Relaxed structures from a DFT study of interstitial H in a stack of orthorhombic Hf0.5Zr0.5O2 between W(001) electrodes with 6.0 more O per nm²

They can include metastable forms and reference structures, such as a clean host or a free molecule. Learned potentials proposed many of the starting structures, and made any amorphous part.

A periodic cell (HHf30O136W78Zr30), relaxed in r2SCAN:
275
Lattice="11.3919 0 0 0.3881 11.6729 0 0.3466 0.543 26.3883" pbc="T T T"
W 9.307 4.962 0.005
W 6.727 6.89 0.035
W 4.091 8.751 0.041
W 8.516 9.466 0.029
W 9.947 0.416 0.126
W 2.989 1.527 0.106
W 0.454 3.211 0.079
W 2.311 5.932 0.071
W 7.065 4.597 1.53
W 1.917 8.218 1.55
W 6.31 9.155 1.543
W 7.75 0.092 1.585
W 0.751 0.949 1.576
W 5.204 1.999 1.564
W 9.58 2.707 1.595
W 2.643 3.76 1.579
W 11.431 5.429 1.6
W 4.484 6.49 1.562
W 8.927 7.225 1.57
W 10.711 9.884 1.566
W 3.766 10.968 1.577
W 4.868 4.21 3.111
W 6.7 6.858 3.141
W 9.957 0.525 3.205
W 2.993 1.468 3.19
W 7.406 2.349 3.175
W 0.402 3.217 3.194
W 9.24 5.015 3.165
W 2.262 5.959 3.175
W 11.091 7.717 3.167
W 4.122 8.677 3.156
W 8.532 9.525 3.162
W 1.542 10.436 3.169
W 5.959 11.356 3.155
W 4.481 6.423 4.634
W 0.787 1.003 4.722
W 5.244 1.853 4.733
W 9.601 2.784 4.736
H 4.391 3.482 4.731
W 2.566 3.7 4.666
W 7.054 4.588 4.7
W 11.432 5.484 4.716
W 8.879 7.285 4.689
W 1.905 8.199 4.662
W 6.326 9.095 4.679
W 10.735 9.99 4.699
W 3.767 10.895 4.674
W 7.771 0.099 4.757
W 9.937 0.621 6.337
W 3.031 1.405 6.345
W 9.222 5.027 6.288
W 2.255 5.951 6.283
W 6.652 6.83 6.258
W 11.076 7.745 6.272
W 4.096 8.641 6.288
W 8.583 9.555 6.31
W 1.593 10.436 6.289
W 5.965 11.262 6.32
W 7.391 2.34 6.359
W 0.426 3.282 6.359
W 4.86 4.2 6.369
W 4.428 6.447 7.645
W 2.664 3.71 7.675
W 3.771 10.798 7.746
W 0.759 0.989 7.808
W 8.749 7.226 7.808
W 1.744 8.052 7.791
W 6.395 9.07 7.779
W 10.812 10.107 7.762
W 5.369 1.85 7.918
W 7.111 4.641 7.902
W 11.299 5.722 7.933
W 9.673 2.952 7.951
W 8.138 11.525 8.12
O 6.17 0.715 9.308
O 9.863 6.379 9.289
O 11.808 11.422 9.342
O 8.383 3.859 9.354
O 1.679 1.754 9.506
O 2.75 4.232 9.512
O 7.774 7.822 9.534
O 10.588 9.065 9.451
O 5.505 9.243 9.516
O 8.856 1.031 9.551
O 4.226 6.685 9.556
O 3.362 10.624 9.688
O 6.333 5.213 9.757
O 1.772 8.193 9.801
O 4.88 2.835 9.854
O 10.659 2.98 9.864
O 0.625 5.547 9.918
O 8.229 10.478 9.969
Zr 3.681 8.504 10.445
Zr 8.127 5.891 10.469
Zr 10.169 10.818 10.535
Zr 1.065 3.657 10.597
Zr 4.434 4.863 10.579
Zr 11.328 7.413 10.552
Zr 2.116 11.842 10.757
Zr 8.904 2.468 10.923
Zr 7.022 9.155 10.955
Zr 5.254 1.293 11.073
O 7.094 1.891 11.871
O 8.249 4.333 11.944
O 9.793 6.488 11.882
O 3.675 6.684 11.909
O 10.615 9.042 11.925
O 6.23 11.127 11.9
O 0.604 11.188 11.939
O 1.247 1.928 12.02
O 2.88 4.117 11.968
O 5.18 8.779 11.964
O 3.424 0.517 12.063
O 7.297 7.266 12.117
O 2.782 9.651 12.196
O 9.246 0.374 12.258
O 5.593 5.037 12.405
O 1.075 7.371 12.433
O 0.468 4.654 12.472
O 10.058 2.724 12.628
O 8.159 9.704 12.623
O 4.879 2.475 12.747
Hf 2.142 5.773 13.139
Hf 5.362 6.981 13.147
Hf 4.562 10.412 13.143
Hf 9.97 4.725 13.211
Hf 9.167 8.036 13.203
Hf 0.932 9.344 13.153
Hf 7.845 11.687 13.206
Hf 11.087 1.089 13.277
Hf 2.909 2.424 13.27
Hf 6.628 3.508 13.261
O 7.267 1.737 14.429
O 5.174 8.738 14.419
O 0.677 11.034 14.449
O 6.063 11.245 14.42
O 1.211 1.869 14.534
O 2.766 4.057 14.526
O 8.159 4.25 14.482
O 9.682 6.382 14.467
O 3.668 6.544 14.45
O 10.587 8.861 14.469
O 3.39 10.494 14.844
O 6.11 6.112 14.912
O 7.904 8.115 14.926
O 1.648 8.449 14.93
O 9.954 1.125 15.014
O 3.65 1.429 14.979
O 10.588 3.822 15.046
O 1.018 5.81 14.964
O 8.523 10.833 14.993
O 5.548 3.509 15.086
Zr 5.548 1.454 15.729
Zr 3.508 8.435 15.734
Zr 6.835 9.669 15.709
Zr 8.887 2.693 15.756
Zr 1.062 3.801 15.815
Zr 4.392 5.023 15.789
Zr 7.965 6.114 15.757
Zr 11.349 7.325 15.765
Zr 10.405 10.772 15.783
Zr 2.379 11.99 15.804
O 7.357 1.93 17.007
O 8.247 4.443 17.031
O 9.783 6.62 17.019
O 3.782 6.796 17.042
O 5.316 8.952 16.995
O 10.713 9.104 17.02
O 0.816 11.306 17.008
O 6.204 11.441 16.985
O 1.366 2.128 17.09
O 2.89 4.3 17.109
O 2.865 9.505 17.431
O 3.154 0.4 17.547
O 4.915 2.428 17.525
O 10.067 2.74 17.528
O 0.439 4.815 17.545
O 5.599 5.084 17.518
O 7.34 7.122 17.514
O 1.134 7.396 17.514
O 8.034 9.733 17.465
O 9.801 11.778 17.549
Hf 7.89 11.742 18.248
Hf 11.14 1.181 18.303
Hf 6.641 3.494 18.264
Hf 9.928 4.754 18.291
Hf 5.459 7.073 18.316
Hf 9.058 8.164 18.279
Hf 0.996 9.425 18.26
Hf 4.614 10.484 18.274
Hf 3.041 2.426 18.352
Hf 2.15 5.833 18.369
O 7.269 1.74 19.547
O 10.587 8.907 19.539
O 0.704 11.071 19.516
O 6.127 11.214 19.526
O 8.162 4.224 19.564
O 9.652 6.417 19.565
O 3.687 6.512 19.624
O 5.154 8.736 19.551
O 1.25 1.863 19.65
O 2.706 4.037 19.686
O 9.98 1.184 20.027
O 5.463 3.505 19.969
O 10.636 3.818 20.006
O 6.124 6.134 20.045
O 7.904 8.178 20.019
O 1.668 8.453 19.957
O 3.429 10.482 20.007
O 8.553 10.808 19.991
O 3.724 1.431 20.054
O 0.994 5.828 20.1
Zr 5.613 1.442 20.799
Zr 8.927 2.715 20.841
Zr 11.32 7.394 20.818
Zr 10.405 10.817 20.771
Zr 4.432 4.96 20.913
Zr 7.962 6.16 20.868
Zr 3.483 8.478 20.864
Zr 6.879 9.71 20.879
Zr 2.439 12.005 20.856
Zr 1.015 3.793 20.993
O 0.844 11.258 22.04
O 8.279 4.487 22.141
O 9.832 6.668 22.149
O 5.325 9.01 22.133
O 10.705 9.197 22.115
O 6.258 11.496 22.097
O 7.435 1.981 22.191
O 3.782 6.834 22.233
O 1.439 2.104 22.301
O 2.927 4.326 22.338
O 5.003 2.599 22.404
O 10.329 2.919 22.414
O 1.237 7.605 22.436
O 5.757 5.171 22.493
O 2.876 9.573 22.544
O 8.159 9.852 22.534
O 9.837 11.994 22.473
O 0.496 5.017 22.637
O 7.385 7.297 22.567
O 3.661 12.116 22.581
Hf 11.117 1.18 23.23
Hf 2.149 6.065 23.345
Hf 0.97 9.577 23.321
Hf 3.266 2.389 23.39
Hf 6.669 3.547 23.39
Hf 9.951 4.832 23.366
Hf 5.538 7.105 23.371
Hf 9.147 8.239 23.435
Hf 4.633 10.498 23.435
Hf 7.932 11.803 23.404
O 9.352 6.383 24.642
O 10.846 8.775 24.611
O 6.282 11.028 24.595
O 0.947 11.318 24.579
O 5.143 3.784 24.724
O 8.292 3.888 24.691
O 5.02 8.62 24.661
O 3.65 5.948 24.823
O 4.144 1.284 24.924
O 6.986 1.669 24.856
O 10.246 1.817 24.871
O 9.131 11.058 24.872
O 2.077 2.959 25.009
O 6.334 6.212 25.019
O 1.443 7.2 25.007
O 11.025 4.532 25.092
O 7.977 8.633 25.075
O 3.266 10.306 25.055
W 5.198 4.863 26.288
W 6.262 12.044 26.29
W 7.762 2.898 26.367
W 11.549 8.161 26.384
W 1.896 10.933 26.381

A periodic cell (HHf30O136W78Zr30), relaxed in r2SCAN:
275
Lattice="11.3919 0 0 0.3881 11.6729 0 0.3466 0.543 26.3883" pbc="T T T"
W 9.308 4.966 0.006
W 6.723 6.889 0.038
W 4.095 8.752 0.042
W 8.516 9.467 0.03
W 9.948 0.42 0.129
W 2.994 1.53 0.101
W 0.454 3.212 0.078
W 2.316 5.94 0.073
W 7.065 4.595 1.533
W 1.917 8.224 1.548
W 6.311 9.163 1.545
W 7.751 0.094 1.586
W 0.754 0.953 1.576
W 5.208 1.999 1.562
W 9.581 2.71 1.595
W 2.644 3.765 1.579
W 11.433 5.432 1.599
W 4.485 6.493 1.567
W 8.928 7.228 1.571
W 10.713 9.888 1.566
W 3.767 10.976 1.575
W 4.865 4.173 3.125
W 6.703 6.863 3.14
W 9.958 0.528 3.205
W 3.002 1.48 3.189
W 7.407 2.352 3.176
W 0.402 3.221 3.192
W 9.241 5.018 3.166
W 2.255 5.97 3.173
W 11.092 7.721 3.168
W 4.123 8.697 3.152
W 8.532 9.53 3.162
W 1.542 10.442 3.169
W 5.96 11.371 3.158
W 4.499 6.485 4.629
W 0.788 1.009 4.72
W 5.223 1.907 4.734
W 9.6 2.788 4.736
W 2.57 3.661 4.665
W 7.052 4.589 4.7
H 4.12 4.672 4.75
W 11.433 5.488 4.715
W 8.881 7.291 4.689
W 1.908 8.21 4.662
W 6.326 9.108 4.68
W 10.734 9.995 4.699
W 3.768 10.911 4.676
W 7.768 0.108 4.757
W 9.938 0.623 6.336
W 3.036 1.42 6.336
W 9.224 5.028 6.287
W 2.25 5.961 6.29
W 6.657 6.83 6.261
W 11.078 7.748 6.272
W 4.1 8.653 6.298
W 8.583 9.558 6.308
W 1.594 10.444 6.289
W 5.967 11.276 6.316
W 7.395 2.338 6.354
W 0.427 3.283 6.357
W 4.863 4.148 6.366
W 4.432 6.436 7.636
W 2.664 3.719 7.671
W 3.769 10.818 7.745
W 0.752 0.986 7.808
W 8.752 7.228 7.81
W 1.747 8.063 7.788
W 6.395 9.08 7.78
W 10.811 10.107 7.763
W 5.374 1.86 7.922
W 7.116 4.633 7.896
W 11.301 5.717 7.928
W 9.679 2.953 7.953
W 8.142 11.521 8.122
O 6.176 0.718 9.31
O 9.865 6.376 9.287
O 11.807 11.422 9.342
O 8.384 3.855 9.353
O 1.679 1.754 9.504
O 2.757 4.232 9.512
O 4.232 6.688 9.544
O 7.777 7.818 9.539
O 10.59 9.063 9.45
O 5.512 9.253 9.517
O 8.859 1.027 9.553
O 3.364 10.626 9.687
O 6.332 5.209 9.751
O 1.773 8.193 9.799
O 4.882 2.836 9.865
O 10.66 2.979 9.866
O 0.628 5.546 9.917
O 8.229 10.474 9.97
Zr 3.684 8.504 10.437
Zr 8.126 5.887 10.466
Zr 10.169 10.816 10.536
Zr 1.069 3.657 10.594
Zr 4.436 4.864 10.579
Zr 11.329 7.411 10.55
Zr 2.117 11.843 10.756
Zr 8.905 2.465 10.924
Zr 7.024 9.151 10.958
Zr 5.255 1.289 11.075
O 7.095 1.887 11.873
O 8.249 4.33 11.943
O 9.794 6.485 11.881
O 3.677 6.679 11.902
O 10.616 9.039 11.924
O 6.23 11.122 11.902
O 0.605 11.187 11.938
O 1.247 1.926 12.02
O 2.88 4.113 11.968
O 5.179 8.775 11.961
O 3.424 0.515 12.064
O 7.297 7.263 12.119
O 2.783 9.647 12.194
O 9.246 0.371 12.259
O 5.593 5.034 12.406
O 1.076 7.369 12.432
O 0.468 4.651 12.47
O 10.057 2.721 12.629
O 8.161 9.702 12.624
O 4.881 2.469 12.752
Hf 2.142 5.77 13.137
Hf 5.361 6.979 13.145
Hf 4.561 10.408 13.142
Hf 9.97 4.723 13.21
Hf 9.168 8.033 13.203
Hf 0.933 9.342 13.151
Hf 7.845 11.684 13.208
Hf 11.088 1.087 13.277
Hf 2.91 2.421 13.27
Hf 6.628 3.505 13.261
O 7.267 1.735 14.431
O 3.667 6.542 14.447
O 5.174 8.736 14.417
O 0.676 11.031 14.449
O 6.062 11.243 14.42
O 1.211 1.867 14.533
O 2.766 4.056 14.525
O 8.158 4.249 14.482
O 9.682 6.379 14.466
O 10.588 8.859 14.469
O 3.39 10.492 14.842
O 6.109 6.111 14.912
O 7.905 8.113 14.927
O 1.647 8.447 14.929
O 9.954 1.123 15.015
O 3.648 1.428 14.982
O 10.587 3.82 15.046
O 1.018 5.808 14.962
O 8.522 10.831 14.994
O 5.548 3.508 15.088
Zr 5.547 1.453 15.729
Zr 3.508 8.434 15.732
Zr 6.834 9.668 15.709
Zr 8.886 2.691 15.756
Zr 1.061 3.8 15.814
Zr 4.391 5.022 15.788
Zr 7.964 6.112 15.756
Zr 11.349 7.323 15.765
Zr 10.405 10.77 15.783
Zr 2.378 11.988 15.803
O 7.356 1.929 17.008
O 8.246 4.442 17.031
O 9.782 6.619 17.018
O 3.781 6.795 17.041
O 5.314 8.951 16.994
O 10.711 9.102 17.02
O 0.814 11.304 17.007
O 6.202 11.439 16.986
O 1.364 2.127 17.089
O 2.889 4.299 17.108
O 2.864 9.503 17.43
O 3.152 0.399 17.547
O 4.913 2.426 17.526
O 10.065 2.739 17.528
O 0.437 4.814 17.544
O 5.597 5.083 17.519
O 7.339 7.121 17.514
O 1.133 7.395 17.514
O 8.032 9.732 17.466
O 9.799 11.776 17.549
Hf 7.888 11.741 18.248
Hf 11.138 1.18 18.302
Hf 6.639 3.493 18.264
Hf 9.926 4.753 18.291
Hf 5.458 7.072 18.315
Hf 9.057 8.163 18.279
Hf 0.994 9.424 18.26
Hf 4.613 10.483 18.273
Hf 3.039 2.425 18.351
Hf 2.148 5.832 18.368
O 7.266 1.739 19.547
O 10.584 8.906 19.539
O 0.702 11.07 19.516
O 6.125 11.213 19.526
O 1.247 1.863 19.648
O 8.159 4.223 19.564
O 9.649 6.416 19.565
O 3.685 6.512 19.624
O 5.152 8.735 19.551
O 2.704 4.037 19.685
O 9.978 1.183 20.026
O 5.461 3.505 19.97
O 10.633 3.818 20.006
O 6.122 6.133 20.046
O 7.902 8.177 20.019
O 1.665 8.452 19.958
O 3.426 10.48 20.006
O 8.551 10.807 19.992
O 3.721 1.431 20.054
O 0.991 5.828 20.099
Zr 5.609 1.442 20.799
Zr 8.925 2.714 20.841
Zr 11.317 7.394 20.819
Zr 10.402 10.816 20.771
Zr 4.429 4.96 20.913
Zr 7.96 6.16 20.869
Zr 3.481 8.477 20.864
Zr 6.876 9.71 20.879
Zr 2.435 12.004 20.853
Zr 1.013 3.794 20.992
O 0.841 11.257 22.04
O 8.276 4.487 22.14
O 9.829 6.668 22.15
O 5.322 9.009 22.134
O 10.702 9.196 22.115
O 6.254 11.495 22.098
O 7.431 1.98 22.191
O 3.779 6.834 22.233
O 1.433 2.103 22.298
O 2.923 4.327 22.337
O 4.998 2.599 22.405
O 10.324 2.919 22.415
O 1.233 7.604 22.437
O 5.754 5.171 22.494
O 2.873 9.571 22.544
O 8.155 9.85 22.534
O 9.833 11.993 22.473
O 0.493 5.016 22.636
O 7.382 7.296 22.569
O 3.657 12.114 22.576
Hf 11.113 1.179 23.23
Hf 2.146 6.065 23.346
Hf 0.968 9.576 23.321
Hf 3.258 2.388 23.385
Hf 6.667 3.547 23.388
Hf 9.949 4.832 23.366
Hf 5.534 7.103 23.374
Hf 9.143 8.239 23.436
Hf 4.63 10.499 23.434
Hf 7.929 11.802 23.403
O 9.35 6.384 24.643
O 10.844 8.775 24.612
O 6.276 11.03 24.597
O 0.946 11.318 24.579
O 5.149 3.787 24.729
O 8.292 3.887 24.689
O 5.02 8.621 24.663
O 3.65 5.95 24.822
O 4.134 1.288 24.915
O 6.987 1.666 24.857
O 10.242 1.816 24.871
O 9.126 11.053 24.869
O 2.074 2.965 25.007
O 6.333 6.213 25.023
O 1.445 7.204 25.009
O 11.023 4.534 25.092
O 7.975 8.632 25.078
O 3.267 10.308 25.055
W 5.198 4.861 26.295
W 6.269 12.048 26.29
W 7.767 2.9 26.365
W 11.547 8.163 26.385
W 1.899 10.937 26.381

A periodic cell (HHf30O136W78Zr30), relaxed in r2SCAN:
275
Lattice="11.3919 0 0 0.3881 11.6729 0 0.3466 0.543 26.3883" pbc="T T T"
W 9.307 4.966 0.005
W 6.722 6.89 0.035
W 4.093 8.749 0.044
W 8.515 9.468 0.03
W 9.949 0.419 0.13
W 2.989 1.526 0.103
W 0.455 3.213 0.077
W 2.316 5.938 0.07
W 7.058 4.597 1.53
W 6.308 9.156 1.547
W 7.75 0.091 1.586
W 0.756 0.95 1.577
W 5.198 1.999 1.56
W 9.587 2.71 1.594
W 2.648 3.763 1.576
W 11.434 5.432 1.599
W 4.483 6.485 1.568
W 8.926 7.225 1.567
W 1.918 8.219 1.551
W 10.713 9.884 1.565
W 3.766 10.97 1.578
W 7.39 2.366 3.141
W 4.85 4.181 3.147
W 6.696 6.854 3.14
W 9.969 0.52 3.205
W 3.005 1.483 3.191
W 0.432 3.229 3.193
W 9.242 5.021 3.164
W 2.266 5.96 3.172
W 11.092 7.719 3.167
W 4.123 8.677 3.159
W 8.532 9.518 3.16
W 1.543 10.438 3.17
W 5.954 11.364 3.159
W 4.476 6.404 4.634
W 0.797 1.01 4.722
W 5.206 1.909 4.731
W 9.662 2.831 4.733
W 2.641 3.706 4.668
W 7.042 4.593 4.695
W 11.444 5.489 4.714
W 8.881 7.285 4.688
W 1.909 8.198 4.664
W 6.321 9.091 4.68
W 10.737 9.989 4.7
W 3.767 10.902 4.674
H 8.109 1.84 4.783
W 8.136 11.71 4.758
W 3.034 1.42 6.331
W 4.829 4.172 6.299
W 9.22 5.034 6.292
W 2.256 5.951 6.277
W 6.646 6.822 6.255
W 11.074 7.748 6.272
W 4.095 8.634 6.292
W 8.577 9.545 6.317
W 1.594 10.439 6.288
W 5.951 11.264 6.322
W 9.944 0.626 6.354
W 7.348 2.359 6.409
W 0.454 3.294 6.359
W 4.429 6.429 7.637
W 2.68 3.711 7.673
W 3.767 10.802 7.743
W 0.76 0.98 7.806
W 8.75 7.223 7.808
W 1.733 8.052 7.791
W 6.392 9.061 7.78
W 10.814 10.109 7.764
W 5.355 1.861 7.935
W 7.108 4.628 7.894
W 11.306 5.727 7.934
W 9.69 2.961 7.951
W 8.133 11.521 8.122
O 6.156 0.703 9.314
O 9.863 6.381 9.288
O 11.809 11.422 9.343
O 8.394 3.867 9.352
O 1.684 1.755 9.507
O 2.758 4.235 9.512
O 4.226 6.684 9.544
O 7.766 7.815 9.532
O 10.587 9.064 9.453
O 5.504 9.244 9.518
O 8.85 1.025 9.559
O 3.363 10.625 9.686
O 6.327 5.2 9.753
O 1.771 8.195 9.801
O 4.881 2.837 9.864
O 10.664 2.976 9.856
O 0.627 5.545 9.917
O 8.226 10.473 9.968
Zr 3.682 8.502 10.441
Zr 8.122 5.887 10.464
Zr 10.167 10.817 10.536
Zr 1.071 3.655 10.594
Zr 4.434 4.867 10.586
Zr 11.327 7.413 10.553
Zr 2.118 11.842 10.757
Zr 8.902 2.469 10.917
Zr 7.021 9.151 10.956
Zr 5.254 1.289 11.079
O 7.096 1.887 11.873
O 8.245 4.332 11.943
O 9.791 6.486 11.88
O 3.677 6.679 11.904
O 10.615 9.04 11.926
O 6.229 11.123 11.905
O 0.605 11.187 11.938
O 1.246 1.926 12.02
O 2.878 4.113 11.97
O 5.178 8.776 11.964
O 3.423 0.514 12.066
O 7.295 7.263 12.116
O 2.783 9.647 12.195
O 9.247 0.365 12.263
O 5.592 5.035 12.411
O 1.076 7.369 12.433
O 0.467 4.651 12.469
O 10.056 2.721 12.621
O 8.158 9.7 12.623
O 4.88 2.471 12.753
Hf 2.14 5.77 13.139
Hf 5.362 6.98 13.148
Hf 4.561 10.408 13.144
Hf 9.969 4.722 13.208
Hf 9.167 8.033 13.203
Hf 0.933 9.343 13.152
Hf 7.845 11.683 13.209
Hf 11.086 1.087 13.276
Hf 2.909 2.421 13.271
Hf 6.628 3.504 13.262
O 7.267 1.734 14.431
O 3.667 6.542 14.448
O 5.174 8.736 14.42
O 0.676 11.031 14.449
O 6.062 11.242 14.423
O 1.21 1.866 14.533
O 2.765 4.055 14.526
O 8.159 4.248 14.482
O 9.681 6.378 14.466
O 10.587 8.859 14.469
O 3.389 10.492 14.844
O 6.109 6.112 14.915
O 7.904 8.112 14.926
O 1.647 8.447 14.929
O 9.953 1.123 15.014
O 3.648 1.427 14.983
O 10.587 3.818 15.043
O 1.017 5.808 14.963
O 8.522 10.83 14.994
O 5.549 3.507 15.089
Zr 5.547 1.452 15.73
Zr 3.507 8.433 15.734
Zr 6.834 9.667 15.71
Zr 8.886 2.691 15.756
Zr 1.06 3.799 15.814
Zr 4.392 5.021 15.789
Zr 7.965 6.112 15.757
Zr 11.348 7.323 15.765
Zr 10.405 10.77 15.783
Zr 2.378 11.988 15.804
O 7.357 1.929 17.008
O 8.247 4.441 17.032
O 9.782 6.619 17.019
O 3.781 6.795 17.042
O 5.314 8.95 16.996
O 10.712 9.102 17.02
O 0.815 11.303 17.008
O 6.203 11.439 16.987
O 1.365 2.126 17.09
O 2.889 4.298 17.109
O 2.864 9.503 17.431
O 3.153 0.398 17.547
O 4.914 2.426 17.526
O 10.067 2.739 17.527
O 0.437 4.814 17.544
O 5.598 5.083 17.519
O 7.339 7.121 17.514
O 1.134 7.395 17.514
O 8.033 9.732 17.467
O 9.8 11.777 17.549
Hf 7.889 11.741 18.249
Hf 11.139 1.179 18.303
Hf 6.64 3.493 18.265
Hf 9.927 4.753 18.291
Hf 5.458 7.072 18.316
Hf 9.057 8.162 18.28
Hf 0.994 9.424 18.26
Hf 4.613 10.483 18.275
Hf 3.04 2.425 18.352
Hf 2.149 5.832 18.369
O 7.268 1.739 19.548
O 10.586 8.905 19.539
O 0.703 11.07 19.516
O 6.126 11.212 19.528
O 1.249 1.862 19.649
O 8.161 4.223 19.565
O 9.65 6.416 19.565
O 3.686 6.511 19.624
O 5.153 8.734 19.553
O 2.705 4.036 19.686
O 9.979 1.183 20.026
O 5.462 3.504 19.969
O 10.635 3.817 20.007
O 6.124 6.133 20.046
O 7.903 8.177 20.02
O 1.667 8.451 19.957
O 3.427 10.48 20.007
O 8.553 10.806 19.992
O 3.723 1.43 20.053
O 0.992 5.827 20.099
Zr 5.611 1.44 20.799
Zr 8.927 2.714 20.843
Zr 11.319 7.394 20.818
Zr 10.404 10.817 20.772
Zr 4.432 4.959 20.913
Zr 7.961 6.159 20.869
Zr 3.481 8.478 20.865
Zr 6.878 9.709 20.881
Zr 2.438 12.005 20.855
Zr 1.015 3.792 20.992
O 0.843 11.257 22.04
O 8.279 4.487 22.142
O 9.831 6.668 22.15
O 5.323 9.011 22.136
O 10.705 9.196 22.115
O 6.258 11.496 22.098
O 7.434 1.982 22.193
O 3.781 6.835 22.232
O 1.438 2.104 22.3
O 2.926 4.327 22.337
O 5.001 2.599 22.402
O 10.328 2.919 22.416
O 1.237 7.604 22.435
O 5.757 5.171 22.493
O 2.876 9.573 22.545
O 8.159 9.852 22.534
O 9.836 11.995 22.473
O 0.495 5.017 22.636
O 7.384 7.298 22.568
O 3.662 12.115 22.577
Hf 11.118 1.18 23.23
Hf 2.148 6.066 23.344
Hf 0.97 9.575 23.321
Hf 3.265 2.39 23.389
Hf 6.667 3.546 23.391
Hf 9.951 4.833 23.366
Hf 5.536 7.104 23.372
Hf 9.146 8.24 23.436
Hf 4.632 10.5 23.437
Hf 7.932 11.803 23.404
O 9.349 6.383 24.642
O 10.845 8.774 24.612
O 6.282 11.028 24.597
O 0.951 11.316 24.579
O 5.133 3.78 24.718
O 8.292 3.888 24.694
O 5.024 8.618 24.665
O 3.651 5.95 24.82
O 4.134 1.278 24.919
O 6.984 1.671 24.858
O 10.249 1.816 24.873
O 9.13 11.056 24.87
O 2.075 2.96 25.007
O 6.333 6.209 25.019
O 1.446 7.205 25.007
O 11.025 4.535 25.092
O 7.975 8.633 25.077
O 3.268 10.303 25.058
W 5.193 4.859 26.284
W 6.264 12.043 26.292
W 7.761 2.904 26.369
W 11.549 8.162 26.386
W 1.898 10.937 26.382
